Relaxed structures from a DFT study of S substituting for Al at the Σ11 (113)[1-10] symmetric tilt grain boundary in L12 Al3Sc

They can include metastable forms and reference structures, such as a clean host or a free molecule. Learned potentials proposed many of the starting structures, and made any amorphous part.

A periodic cell (Al131SSc44), relaxed in r2SCAN with the first 24 atoms held:
176
Lattice="11.5587 0 0 -2.8897 9.5839 0 0 0 27.6791" pbc="T T T"
Al 4.335 4.705 0
Al 10.114 4.705 0
Sc 1.445 4.833 0
Sc 7.224 4.833 0
Al 0.033 9.565 0
Al 2.856 9.565 0
Al 5.812 9.565 0
Al 8.636 9.565 0
Al -0.01 2.573 1.354
Al 2.9 2.573 1.354
Al 5.769 2.573 1.354
Al 8.679 2.573 1.354
Al 1.445 7.404 1.386
Al 7.224 7.404 1.386
Sc -1.445 7.397 1.471
Sc 4.335 7.397 1.471
Sc -1.445 7.397 26.208
Sc 4.335 7.397 26.208
Al -0.01 2.573 26.325
Al 2.9 2.573 26.325
Al 5.769 2.573 26.325
Al 8.679 2.573 26.325
Al 1.445 7.404 26.293
Al 7.224 7.404 26.293
Al 2.882 5.193 2.55
Sc 4.334 0.416 2.612
Sc 10.114 0.417 2.614
Al 1.445 0.47 2.558
Al 7.224 0.47 2.557
Al 0.007 5.194 2.552
Al 5.788 5.194 2.551
Al 8.663 5.194 2.551
Sc 1.446 3.056 3.833
Al 4.335 3.058 3.803
Sc 7.225 3.057 3.832
Al 10.115 3.059 3.809
Al 0.002 7.854 3.852
Al 2.888 7.855 3.852
Al 5.781 7.855 3.85
Al 8.667 7.854 3.851
Sc -1.444 5.674 5.038
Al 1.444 5.68 5.046
Sc 4.335 5.673 5.033
Al 7.226 5.681 5.046
Al 0.003 0.889 5.066
Al 2.885 0.887 5.066
Al 5.784 0.887 5.063
Al 8.666 0.889 5.065
Al -0.002 3.509 6.3
Al 2.889 3.509 6.296
Al 5.779 3.51 6.295
Al 8.673 3.51 6.299
Al -1.444 8.292 6.311
Sc 1.444 8.301 6.305
Al 4.335 8.295 6.307
Sc 7.225 8.301 6.301
Sc 1.444 1.33 7.533
Al 4.333 1.336 7.524
Sc 7.226 1.335 7.53
Al 10.114 1.339 7.522
Al -0.001 6.118 7.534
Al 2.889 6.123 7.524
Al 5.779 6.123 7.522
Al 8.671 6.117 7.533
Al 1.446 3.949 8.79
Sc 4.334 3.954 8.76
Al 7.223 3.951 8.788
Sc 10.114 3.953 8.797
Al 0.005 8.742 8.774
Al 2.886 8.745 8.764
Al 5.783 8.744 8.762
Al 8.665 8.741 8.774
Al 0.01 1.781 9.989
Al 2.889 1.78 9.99
Al 5.774 1.781 9.985
Al 8.666 1.783 9.986
Al -1.444 6.565 10.037
Sc 1.443 6.579 9.996
Al 4.333 6.579 10.012
Sc 7.224 6.574 9.995
Al 2.88 4.432 11.216
Al 5.783 4.434 11.219
Sc -1.443 9.206 11.224
Sc 4.332 9.226 11.204
Al 0.017 4.436 11.295
Al 8.656 4.438 11.296
Al 7.221 9.148 11.291
Al 1.448 9.164 11.31
Al 1.446 2.217 12.439
Al 7.226 2.234 12.436
Sc 10.12 2.228 12.367
Sc 4.33 2.298 12.424
Al -0.009 7.027 12.488
Al 8.68 7.025 12.485
Al 2.908 7.074 12.488
Al 5.755 7.072 12.484
Al 0.031 0.033 13.833
Al 2.86 0.017 13.832
Al 5.819 0.062 13.823
Al 8.622 0.075 13.824
Sc 1.607 4.765 13.845
Sc 7.06 4.782 13.846
Al -1.445 4.878 13.84
S 4.328 4.279 14.269
Al 1.426 2.159 15.218
Al 7.235 2.174 15.221
Al -0.021 6.988 15.183
Al 8.688 7 15.179
Al 2.886 7.081 15.159
Al 5.777 7.096 15.153
Sc 10.114 2.195 15.312
Sc 4.327 2.079 15.397
Al 0.014 4.388 16.366
Al 8.654 4.394 16.366
Al 1.439 9.068 16.43
Al 7.225 9.119 16.388
Al 2.859 4.317 16.479
Al 5.806 4.318 16.479
Sc -1.441 9.168 16.454
Sc 4.326 9.18 16.46
Al -1.447 6.523 17.634
Al 4.333 6.508 17.613
Sc 7.211 6.513 17.644
Al 0.003 1.733 17.689
Al 2.865 1.712 17.735
Al 5.793 1.713 17.734
Al 8.667 1.734 17.69
Sc 1.456 6.501 17.655
Al 1.434 3.902 18.921
Sc 4.332 3.898 18.908
Al 7.232 3.908 18.916
Sc 10.113 3.912 18.874
Al -0.003 8.679 18.913
Al 2.891 8.677 18.918
Al 5.783 8.69 18.902
Al 8.659 8.692 18.897
Al -0.004 6.078 20.14
Al 2.893 6.078 20.142
Al 5.777 6.08 20.136
Al 8.667 6.08 20.136
Sc 1.438 1.284 20.153
Al 4.333 1.288 20.171
Sc 7.228 1.284 20.154
Al 10.112 1.299 20.153
Al -0.006 3.476 21.378
Al 2.887 3.474 21.386
Al 5.781 3.476 21.384
Al 8.672 3.478 21.377
Al -1.448 8.254 21.367
Sc 1.445 8.259 21.377
Al 4.335 8.254 21.368
Sc 7.222 8.264 21.369
Al 0 0.862 22.613
Al 2.887 0.86 22.616
Al 5.782 0.86 22.616
Al 8.668 0.863 22.613
Sc -1.447 5.649 22.638
Sc 4.334 5.646 22.637
Al 1.443 5.653 22.631
Al 7.225 5.654 22.627
Sc 1.443 3.04 23.847
Sc 7.225 3.039 23.846
Al 0.001 7.834 23.827
Al 2.887 7.832 23.828
Al 5.782 7.834 23.825
Al 8.665 7.834 23.826
Al 4.334 3.04 23.874
Al 10.113 3.042 23.873
Sc 4.334 0.406 25.066
Sc 10.114 0.407 25.065
Al 1.444 0.461 25.122
Al 7.224 0.462 25.124
Al 0.007 5.186 25.126
Al 2.88 5.187 25.127
Al 5.787 5.185 25.127
Al 8.66 5.188 25.126

A periodic cell (Al131SSc44), relaxed in r2SCAN with the first 24 atoms held:
176
Lattice="11.5587 0 0 -2.8897 9.5839 0 0 0 27.6791" pbc="T T T"
Al 4.335 4.705 0
Al 10.114 4.705 0
Sc 1.445 4.833 0
Sc 7.224 4.833 0
Al 0.033 9.565 0
Al 2.856 9.565 0
Al 5.812 9.565 0
Al 8.636 9.565 0
Al -0.01 2.573 1.354
Al 2.9 2.573 1.354
Al 5.769 2.573 1.354
Al 8.679 2.573 1.354
Al 1.445 7.404 1.386
Al 7.224 7.404 1.386
Sc -1.445 7.397 1.471
Sc 4.335 7.397 1.471
Sc -1.445 7.397 26.208
Sc 4.335 7.397 26.208
Al -0.01 2.573 26.325
Al 2.9 2.573 26.325
Al 5.769 2.573 26.325
Al 8.679 2.573 26.325
Al 1.445 7.404 26.293
Al 7.224 7.404 26.293
Sc 4.335 0.416 2.615
Sc 10.113 0.417 2.615
Al 1.445 0.469 2.557
Al 7.224 0.471 2.557
Al 0.009 5.194 2.553
Al 2.882 5.194 2.551
Al 5.787 5.194 2.552
Al 8.66 5.195 2.553
Sc 1.445 3.056 3.832
Al 4.336 3.059 3.808
Sc 7.225 3.058 3.836
Al 10.113 3.058 3.808
Al 0.003 7.852 3.851
Al 2.889 7.854 3.852
Al 5.781 7.853 3.85
Al 8.665 7.852 3.85
Sc -1.447 5.675 5.042
Al 1.445 5.68 5.047
Sc 4.337 5.675 5.038
Al 7.224 5.68 5.05
Al -0.001 0.886 5.06
Al 2.889 0.887 5.061
Al 5.788 0.887 5.065
Al 8.661 0.886 5.066
Al -0.002 3.514 6.296
Al 2.892 3.516 6.295
Al 5.78 3.509 6.306
Al 8.67 3.508 6.306
Al -1.446 8.289 6.309
Sc 1.446 8.296 6.304
Al 4.337 8.294 6.314
Sc 7.223 8.294 6.304
Sc 1.445 1.33 7.511
Al 4.345 1.338 7.508
Sc 7.225 1.332 7.547
Al 10.103 1.335 7.505
Al -0.003 6.123 7.531
Al 2.892 6.121 7.527
Al 5.781 6.121 7.539
Al 8.668 6.123 7.542
Al 7.227 3.943 8.812
Al 1.442 3.957 8.768
Sc 4.341 3.958 8.798
Sc 10.106 3.959 8.797
Al -0.012 8.742 8.774
Al 5.797 8.749 8.778
Al 8.672 8.736 8.778
Al 2.882 8.754 8.776
Al -0.037 1.761 9.854
Al 2.922 1.766 9.857
Al 5.782 1.78 10.03
Al 8.671 1.778 10.029
Al -1.458 6.619 10.034
Sc 1.444 6.588 9.999
Al 4.349 6.592 10.018
Sc 7.225 6.56 10.014
Al -0.037 4.542 11.205
Al 2.92 4.533 11.206
Sc 4.34 9.202 11.227
Al 5.781 4.388 11.312
Al 8.671 4.394 11.312
Al 1.434 9.169 11.285
Al 7.237 9.156 11.29
Sc -1.449 9.343 11.301
S 1.444 2.327 12.254
Sc 4.076 2.217 12.378
Sc 10.375 2.21 12.372
Al 7.229 2.182 12.517
Al 5.775 7.029 12.494
Al 8.691 7.022 12.486
Al -0.009 7.052 12.484
Al 2.879 7.056 12.496
Al 5.817 0.025 13.837
Al 8.629 0.03 13.837
Sc 1.448 4.649 13.758
Al -1.435 4.865 13.82
Al 4.323 4.86 13.827
Sc 7.221 4.755 13.856
Al 0.026 9.497 13.928
Al 8.644 9.504 13.926
Al 1.443 2.108 15.163
Al -0.001 6.959 15.191
Al 2.9 6.973 15.19
Al 5.757 6.998 15.195
Al 8.681 6.985 15.198
Sc 4.356 2.157 15.324
Al 7.219 2.179 15.267
Sc 10.085 2.169 15.32
Al 0.023 4.355 16.374
Al 2.872 4.359 16.373
Al 5.778 4.38 16.396
Al 8.66 4.378 16.4
Al 1.449 9.086 16.408
Al 7.217 9.098 16.412
Sc -1.443 9.138 16.469
Sc 4.33 9.156 16.464
Al -1.441 6.51 17.65
Al 0.011 1.721 17.686
Al 2.879 1.718 17.689
Al 5.777 1.72 17.703
Al 8.666 1.722 17.702
Sc 1.448 6.505 17.672
Al 4.329 6.513 17.652
Sc 7.22 6.515 17.671
Al 1.445 3.896 18.889
Sc 4.33 3.904 18.881
Al 7.221 3.903 18.892
Sc 10.117 3.907 18.877
Al 0.003 8.685 18.909
Al 2.888 8.686 18.913
Al 5.779 8.69 18.914
Al 8.664 8.691 18.91
Sc 1.445 1.288 20.145
Sc 7.223 1.287 20.147
Al 0 6.073 20.143
Al 2.891 6.075 20.145
Al 5.775 6.076 20.145
Al 8.669 6.075 20.145
Al 4.332 1.296 20.154
Al 10.115 1.298 20.155
Al -0.002 3.476 21.374
Al 2.891 3.476 21.375
Al 5.777 3.478 21.376
Al 8.669 3.478 21.376
Al -1.446 8.255 21.367
Sc 1.443 8.262 21.374
Al 4.334 8.255 21.369
Sc 7.224 8.263 21.374
Al 0.002 0.863 22.612
Al 2.888 0.864 22.611
Al 5.781 0.863 22.612
Al 8.667 0.863 22.612
Sc -1.445 5.648 22.639
Sc 4.333 5.648 22.64
Al 1.445 5.653 22.629
Al 7.223 5.654 22.63
Sc 1.445 3.04 23.845
Sc 7.224 3.04 23.845
Al 0.002 7.835 23.826
Al 2.888 7.835 23.827
Al 5.782 7.836 23.827
Al 8.666 7.835 23.827
Al 4.335 3.04 23.869
Al 10.113 3.041 23.87
Sc 4.335 0.407 25.063
Sc 10.114 0.408 25.065
Al 1.445 0.463 25.123
Al 7.224 0.463 25.123
Al 0.008 5.185 25.125
Al 2.882 5.186 25.127
Al 5.787 5.186 25.126
Al 8.66 5.188 25.126

A periodic cell (Al131SSc44), relaxed in r2SCAN with the first 24 atoms held:
176
Lattice="11.5587 0 0 -2.8897 9.5839 0 0 0 27.6791" pbc="T T T"
Al 4.335 4.705 0
Al 10.114 4.705 0
Sc 1.445 4.833 0
Sc 7.224 4.833 0
Al 0.033 9.565 0
Al 2.856 9.565 0
Al 5.812 9.565 0
Al 8.636 9.565 0
Al -0.01 2.573 1.354
Al 2.9 2.573 1.354
Al 5.769 2.573 1.354
Al 8.679 2.573 1.354
Al 1.445 7.404 1.386
Al 7.224 7.404 1.386
Sc -1.445 7.397 1.471
Sc 4.335 7.397 1.471
Sc -1.445 7.397 26.208
Sc 4.335 7.397 26.208
Al -0.01 2.573 26.325
Al 2.9 2.573 26.325
Al 5.769 2.573 26.325
Al 8.679 2.573 26.325
Al 1.445 7.404 26.293
Al 7.224 7.404 26.293
Al 2.883 5.193 2.55
Sc 4.334 0.416 2.613
Sc 10.114 0.416 2.611
Al 1.446 0.47 2.554
Al 7.223 0.469 2.554
Al 0.01 5.193 2.551
Al 5.787 5.192 2.551
Al 8.662 5.192 2.551
Sc 1.449 3.058 3.833
Al 4.336 3.059 3.807
Sc 7.223 3.057 3.834
Al 10.114 3.06 3.805
Al 5.78 7.849 3.843
Al 0.007 7.851 3.845
Al 2.884 7.85 3.846
Al 8.668 7.851 3.843
Sc -1.443 5.674 5.036
Al 1.447 5.68 5.046
Sc 4.335 5.671 5.037
Al 7.224 5.677 5.047
Al 0.002 0.893 5.057
Al 2.892 0.886 5.061
Al 5.779 0.885 5.061
Al 8.668 0.892 5.058
Al 0 3.512 6.293
Al 2.897 3.514 6.304
Al 5.777 3.515 6.307
Al 8.67 3.514 6.296
Al -1.432 8.289 6.285
Sc 1.446 8.296 6.305
Al 4.324 8.287 6.285
Sc 7.224 8.295 6.285
Sc 1.457 1.328 7.519
Al 4.337 1.33 7.538
Sc 7.214 1.328 7.519
Al 10.112 1.345 7.501
Al -0.006 6.126 7.537
Al 2.903 6.125 7.54
Al 5.788 6.117 7.542
Al 8.656 6.119 7.539
Al 5.749 8.744 8.656
Al 8.699 8.744 8.657
Sc 4.338 3.949 8.808
Al 1.459 3.962 8.773
Al 7.214 3.989 8.789
Sc 10.114 3.966 8.79
Al 0.007 8.733 8.788
Al 2.886 8.733 8.788
Al 0.052 1.841 9.889
Al 8.615 1.854 9.887
Al 2.891 1.735 9.998
Al 5.783 1.742 9.997
Sc 1.443 6.554 10.014
Al 4.347 6.561 10.048
Al -1.456 6.558 10.052
Sc 7.226 6.669 10.071
S 7.224 9.251 10.86
Sc -1.594 9.173 11.229
Sc 4.485 9.18 11.224
Al -0.018 4.385 11.305
Al 2.878 4.399 11.291
Al 5.81 4.399 11.291
Al 8.671 4.386 11.305
Al 1.443 9.127 11.29
Sc 10.116 1.968 12.247
Sc 4.335 2.19 12.379
Al 1.424 2.158 12.46
Al 7.25 2.158 12.467
Al -0.003 7.013 12.493
Al 2.887 7.023 12.492
Al 5.763 6.977 12.581
Al 8.7 6.959 12.581
Al 2.865 0.003 13.846
Al 5.798 0 13.847
Sc 1.446 4.734 13.847
Al -1.445 4.84 13.826
Al 4.334 4.877 13.838
Sc 7.223 4.712 13.871
Al -2.828 9.531 13.931
Al 5.714 9.526 13.928
Al 7.211 2.146 15.244
Al 1.446 2.16 15.238
Al -0.012 6.998 15.194
Al 2.893 6.999 15.197
Sc 4.33 2.187 15.321
Sc 10.105 2.156 15.267
Al 5.762 6.971 15.256
Al 8.685 6.972 15.255
Al -0.002 4.371 16.39
Al 2.878 4.384 16.402
Al 5.787 4.369 16.418
Al 8.665 4.359 16.408
Al 1.441 9.103 16.403
Al 7.223 9.101 16.424
Sc -1.438 9.156 16.482
Sc 4.323 9.151 16.485
Al -0.007 1.728 17.692
Al 2.882 1.728 17.7
Al 5.779 1.724 17.701
Al 8.672 1.723 17.695
Al -1.442 6.512 17.662
Sc 1.441 6.52 17.681
Al 4.329 6.515 17.668
Sc 7.225 6.507 17.704
Al 1.44 3.903 18.895
Sc 4.331 3.906 18.886
Al 7.225 3.898 18.902
Sc 10.114 3.908 18.892
Al 0.003 8.695 18.916
Al 2.882 8.695 18.916
Al 5.783 8.694 18.922
Al 8.663 8.696 18.921
Sc 1.442 1.293 20.151
Al 4.332 1.301 20.164
Sc 7.223 1.291 20.151
Al 10.113 1.299 20.158
Al 0 6.077 20.152
Al 2.887 6.077 20.153
Al 5.776 6.076 20.157
Al 8.669 6.076 20.157
Al -0.002 3.48 21.381
Al 2.888 3.48 21.38
Al 5.776 3.477 21.382
Al 8.67 3.477 21.383
Al -1.446 8.26 21.373
Sc 1.443 8.267 21.378
Al 4.333 8.259 21.375
Sc 7.223 8.266 21.38
Al 0.002 0.865 22.616
Al 2.886 0.866 22.616
Al 5.781 0.866 22.616
Al 8.666 0.865 22.616
Sc -1.445 5.65 22.643
Sc 4.332 5.65 22.644
Al 1.444 5.656 22.634
Al 7.223 5.655 22.637
Sc 1.444 3.041 23.847
Sc 7.223 3.041 23.849
Al 0.002 7.838 23.829
Al 2.887 7.837 23.829
Al 5.781 7.837 23.83
Al 8.666 7.836 23.83
Al 4.334 3.041 23.872
Al 10.113 3.042 23.872
Sc 4.334 0.407 25.066
Sc 10.114 0.407 25.066
Al 1.444 0.463 25.124
Al 7.224 0.463 25.125
Al 0.007 5.185 25.128
Al 2.88 5.187 25.128
Al 5.787 5.185 25.127
Al 8.661 5.187 25.128

A periodic cell (Al131SSc44), relaxed in r2SCAN with the first 24 atoms held:
176
Lattice="11.5587 0 0 -2.8897 9.5839 0 0 0 27.6791" pbc="T T T"
Al 4.335 4.705 0
Al 10.114 4.705 0
Sc 1.445 4.833 0
Sc 7.224 4.833 0
Al 0.033 9.565 0
Al 2.856 9.565 0
Al 5.812 9.565 0
Al 8.636 9.565 0
Al -0.01 2.573 1.354
Al 2.9 2.573 1.354
Al 5.769 2.573 1.354
Al 8.679 2.573 1.354
Al 1.445 7.404 1.386
Al 7.224 7.404 1.386
Sc -1.445 7.397 1.471
Sc 4.335 7.397 1.471
Sc -1.445 7.397 26.208
Sc 4.335 7.397 26.208
Al -0.01 2.573 26.325
Al 2.9 2.573 26.325
Al 5.769 2.573 26.325
Al 8.679 2.573 26.325
Al 1.445 7.404 26.293
Al 7.224 7.404 26.293
Sc 4.333 0.412 2.617
Sc 10.114 0.412 2.616
Al 1.445 0.465 2.561
Al 7.224 0.465 2.559
Al 0.008 5.188 2.556
Al 2.882 5.19 2.555
Al 5.788 5.19 2.555
Al 8.662 5.191 2.555
Sc 1.446 3.047 3.838
Sc 7.225 3.047 3.834
Al 4.335 3.051 3.811
Al 10.115 3.05 3.812
Al 0.004 7.844 3.855
Al 2.885 7.844 3.854
Al 5.782 7.844 3.851
Al 8.667 7.844 3.854
Sc -1.442 5.663 5.049
Sc 4.335 5.661 5.044
Al 7.226 5.666 5.05
Al 0.003 0.875 5.071
Al 2.886 0.875 5.074
Al 5.781 0.875 5.069
Al 8.667 0.875 5.068
Al 1.446 5.667 5.053
Al 0.001 3.492 6.31
Al 2.89 3.494 6.309
Al 5.779 3.493 6.304
Al 8.673 3.491 6.303
Al -1.444 8.275 6.323
Sc 1.441 8.281 6.313
Al 4.334 8.274 6.309
Sc 7.226 8.281 6.306
Sc 1.447 1.31 7.542
Al 4.334 1.316 7.53
Sc 7.226 1.308 7.532
Al 10.116 1.313 7.528
Al -0.001 6.098 7.547
Al 2.889 6.098 7.539
Al 5.779 6.098 7.535
Al 8.674 6.099 7.54
Al 1.445 3.919 8.806
Sc 4.335 3.93 8.802
Al 7.229 3.921 8.789
Sc 10.117 3.928 8.8
Al -0.005 8.724 8.801
Al 2.882 8.717 8.773
Al 5.788 8.714 8.767
Al 8.676 8.712 8.784
Al 0.005 1.74 9.993
Al 2.89 1.737 9.996
Al 5.785 1.744 9.982
Al 8.673 1.74 9.983
Sc 1.441 6.543 10.019
Al 4.338 6.548 10.018
Sc 7.227 6.527 9.998
Al -1.445 6.551 10.037
Al 7.195 9.099 11.228
Sc 4.337 9.18 11.215
Al -0.009 4.402 11.303
Al 2.919 4.446 11.29
Al 5.8 4.401 11.278
Al 8.687 4.383 11.301
Al 1.44 9.134 11.267
Sc -1.49 9.22 11.336
Sc 10.159 2.125 12.373
Sc 4.366 2.213 12.365
Al 7.254 2.187 12.447
Al 1.531 2.321 12.43
Al 8.677 6.936 12.48
Al -0.04 7.026 12.495
Al 2.894 7.045 12.487
Al 5.767 7.007 12.486
Al 3.052 0.047 13.837
Al 5.856 0.043 13.839
S 0.318 0.584 13.841
Sc 7.221 4.742 13.839
Al -1.437 4.798 13.838
Sc 1.455 4.836 13.839
Al 4.341 4.898 13.838
Al 5.671 9.553 13.839
Al 7.246 2.187 15.232
Al 1.522 2.323 15.25
Al 8.676 6.937 15.198
Al -0.044 7.025 15.181
Al 2.892 7.045 15.191
Al 5.765 7.006 15.191
Sc 10.15 2.126 15.306
Sc 4.358 2.213 15.313
Sc -1.494 9.222 16.34
Al -0.013 4.403 16.375
Al 2.915 4.447 16.388
Al 5.798 4.401 16.399
Al 8.684 4.385 16.378
Al 1.436 9.134 16.408
Al 7.191 9.098 16.448
Sc 4.332 9.18 16.462
Al -1.447 6.552 17.641
Al 0 1.741 17.685
Al 2.886 1.738 17.682
Al 5.781 1.745 17.695
Al 8.67 1.739 17.696
Sc 1.44 6.544 17.658
Al 4.336 6.548 17.66
Sc 7.225 6.527 17.68
Al 1.442 3.919 18.871
Sc 4.333 3.929 18.876
Al 7.227 3.922 18.889
Sc 10.115 3.928 18.879
Al -0.01 8.723 18.875
Al 2.88 8.718 18.905
Al 5.785 8.714 18.91
Al 8.673 8.713 18.893
Sc 1.444 1.311 20.137
Al 4.332 1.316 20.149
Sc 7.224 1.308 20.145
Al -0.003 6.099 20.131
Al 2.887 6.098 20.139
Al 5.778 6.097 20.143
Al 8.672 6.099 20.139
Al 10.114 1.313 20.151
Al -0.002 3.492 21.369
Al 2.889 3.495 21.369
Al 5.777 3.494 21.374
Al 8.671 3.491 21.375
Al -1.446 8.274 21.354
Sc 1.44 8.281 21.364
Al 4.332 8.274 21.369
Sc 7.224 8.28 21.372
Al 0.002 0.875 22.608
Al 2.886 0.876 22.605
Al 5.781 0.875 22.609
Al 8.667 0.875 22.61
Sc -1.444 5.663 22.63
Al 1.445 5.667 22.625
Sc 4.334 5.661 22.634
Al 7.225 5.666 22.628
Sc 1.444 3.048 23.84
Sc 7.223 3.047 23.845
Al 0.003 7.844 23.823
Al 2.886 7.844 23.824
Al 5.782 7.843 23.826
Al 8.667 7.843 23.825
Al 4.334 3.05 23.867
Al 10.114 3.05 23.867
Sc 4.333 0.412 25.061
Sc 10.114 0.412 25.063
Al 1.444 0.466 25.119
Al 7.224 0.465 25.121
Al 0.007 5.189 25.122
Al 2.88 5.191 25.123
Al 5.788 5.191 25.123
Al 8.66 5.192 25.123

A periodic cell (Al131SSc44), relaxed in r2SCAN with the first 24 atoms held:
176
Lattice="11.5587 0 0 -2.8897 9.5839 0 0 0 27.6791" pbc="T T T"
Al 4.335 4.705 0
Al 10.114 4.705 0
Sc 1.445 4.833 0
Sc 7.224 4.833 0
Al 0.033 9.565 0
Al 2.856 9.565 0
Al 5.812 9.565 0
Al 8.636 9.565 0
Al -0.01 2.573 1.354
Al 2.9 2.573 1.354
Al 5.769 2.573 1.354
Al 8.679 2.573 1.354
Al 1.445 7.404 1.386
Al 7.224 7.404 1.386
Sc -1.445 7.397 1.471
Sc 4.335 7.397 1.471
Sc -1.445 7.397 26.208
Sc 4.335 7.397 26.208
Al -0.01 2.573 26.325
Al 2.9 2.573 26.325
Al 5.769 2.573 26.325
Al 8.679 2.573 26.325
Al 1.445 7.404 26.293
Al 7.224 7.404 26.293
Al 1.446 0.464 2.55
Sc 4.339 0.408 2.614
Sc 10.114 0.411 2.619
Al 7.226 0.463 2.568
Al 0.011 5.186 2.551
Al 2.889 5.185 2.553
Al 5.79 5.185 2.558
Al 8.665 5.187 2.556
Sc 1.45 3.042 3.831
Al 4.342 3.037 3.817
Sc 7.228 3.042 3.845
Al 10.117 3.044 3.812
Al 0.008 7.839 3.849
Al 2.897 7.838 3.855
Al 5.783 7.841 3.86
Al 8.665 7.839 3.855
Sc 4.35 5.645 5.046
Sc -1.432 5.651 5.039
Al 1.462 5.65 5.05
Al 0.002 0.871 5.066
Al 2.897 0.868 5.064
Al 5.796 0.86 5.078
Al 8.659 0.876 5.095
Al 7.233 5.655 5.069
Al 0.014 3.482 6.298
Al 2.911 3.474 6.309
Al 5.789 3.468 6.326
Al 8.682 3.475 6.318
Al -1.439 8.258 6.306
Sc 1.45 8.252 6.294
Al 4.341 8.269 6.316
Sc 7.225 8.281 6.312
Sc 1.444 1.289 7.517
Al 4.3 1.271 7.477
Al 10.114 1.319 7.528
Al 0.02 6.079 7.528
Al 2.936 6.064 7.545
Al 8.701 6.11 7.533
Al 5.783 6.089 7.553
Sc 7.178 1.319 7.653
Al 2.88 8.627 8.74
Al 1.502 3.908 8.774
Sc 10.162 3.929 8.801
Al 7.334 4.014 8.802
Al 0.006 8.68 8.758
Al 5.78 8.725 8.781
Al 8.673 8.714 8.767
Sc 4.444 3.817 8.857
Al 2.861 1.695 9.955
Al 0.076 1.754 9.986
Al 8.799 1.806 10.041
Al -1.414 6.529 10.032
Sc 1.476 6.506 9.995
Al 4.366 6.542 10.024
Sc 7.255 6.567 10.01
S 6.176 2.015 10.069
Sc -1.434 9.16 11.219
Sc 4.298 9.296 11.174
Al 0.085 4.395 11.278
Al 2.969 4.37 11.287
Al 8.719 4.408 11.31
Al 1.424 9.039 11.284
Al 7.243 9.14 11.292
Al 5.87 4.544 11.36
Sc 4.581 2.151 12.164
Sc 10.263 2.207 12.381
Al 1.613 2.174 12.476
Al 0.021 7.005 12.482
Al 2.952 7.011 12.462
Al 8.709 7.018 12.49
Al 5.776 7.091 12.489
Al 7.448 2.223 12.64
Al 0.063 0.024 13.843
Al 2.891 0.021 13.813
Al 8.673 0.014 13.845
Al 5.837 0.054 13.812
Sc 1.465 4.761 13.832
Al -1.427 4.888 13.848
Al 4.354 4.912 13.829
Sc 7.243 4.789 13.867
Al 1.367 2.202 15.22
Sc 4.269 2.216 15.244
Al -0.016 7.014 15.189
Al 2.896 7.041 15.171
Al 5.762 7.034 15.198
Al 8.679 7.037 15.198
Al 7.158 2.239 15.319
Sc 10.032 2.208 15.303
Al -0.013 4.406 16.387
Al 2.864 4.417 16.382
Al 5.753 4.418 16.392
Al 8.646 4.427 16.413
Al 1.432 9.148 16.375
Al 7.215 9.141 16.398
Sc -1.445 9.191 16.449
Sc 4.322 9.199 16.444
Al 4.319 6.561 17.644
Al -0.024 1.758 17.678
Al 2.87 1.767 17.674
Al 5.74 1.759 17.682
Al 8.642 1.763 17.701
Al -1.455 6.558 17.653
Sc 1.437 6.558 17.664
Sc 7.212 6.559 17.674
Al 1.428 3.937 18.881
Sc 4.313 3.947 18.877
Al 7.204 3.936 18.886
Sc 10.1 3.942 18.884
Al -0.005 8.732 18.899
Al 2.874 8.732 18.899
Al 5.77 8.731 18.903
Al 8.656 8.729 18.904
Sc 1.433 1.324 20.135
Al 4.318 1.331 20.147
Sc 7.208 1.323 20.142
Al -0.012 6.111 20.139
Al 2.876 6.109 20.14
Al 5.765 6.11 20.14
Al 8.659 6.11 20.144
Al 10.099 1.328 20.154
Al -0.01 3.505 21.372
Al 2.879 3.504 21.372
Al 5.766 3.504 21.371
Al 8.659 3.503 21.374
Al -1.453 8.285 21.361
Sc 1.436 8.293 21.368
Al 4.324 8.285 21.362
Sc 7.214 8.291 21.37
Al -0.005 0.884 22.608
Al 2.879 0.884 22.607
Al 5.774 0.884 22.609
Al 8.658 0.883 22.609
Sc -1.452 5.669 22.637
Al 1.437 5.675 22.627
Sc 4.326 5.67 22.635
Al 7.217 5.675 22.628
Sc 1.439 3.054 23.843
Sc 7.218 3.053 23.843
Al -0.002 7.85 23.824
Al 2.882 7.85 23.825
Al 5.777 7.851 23.824
Al 8.662 7.851 23.825
Al 4.328 3.056 23.867
Al 10.108 3.054 23.868
Sc 4.33 0.415 25.061
Sc 10.11 0.414 25.063
Al 1.442 0.47 25.12
Al 7.221 0.469 25.12
Al 0.005 5.192 25.124
Al 2.877 5.194 25.125
Al 5.784 5.192 25.123
Al 8.657 5.194 25.125
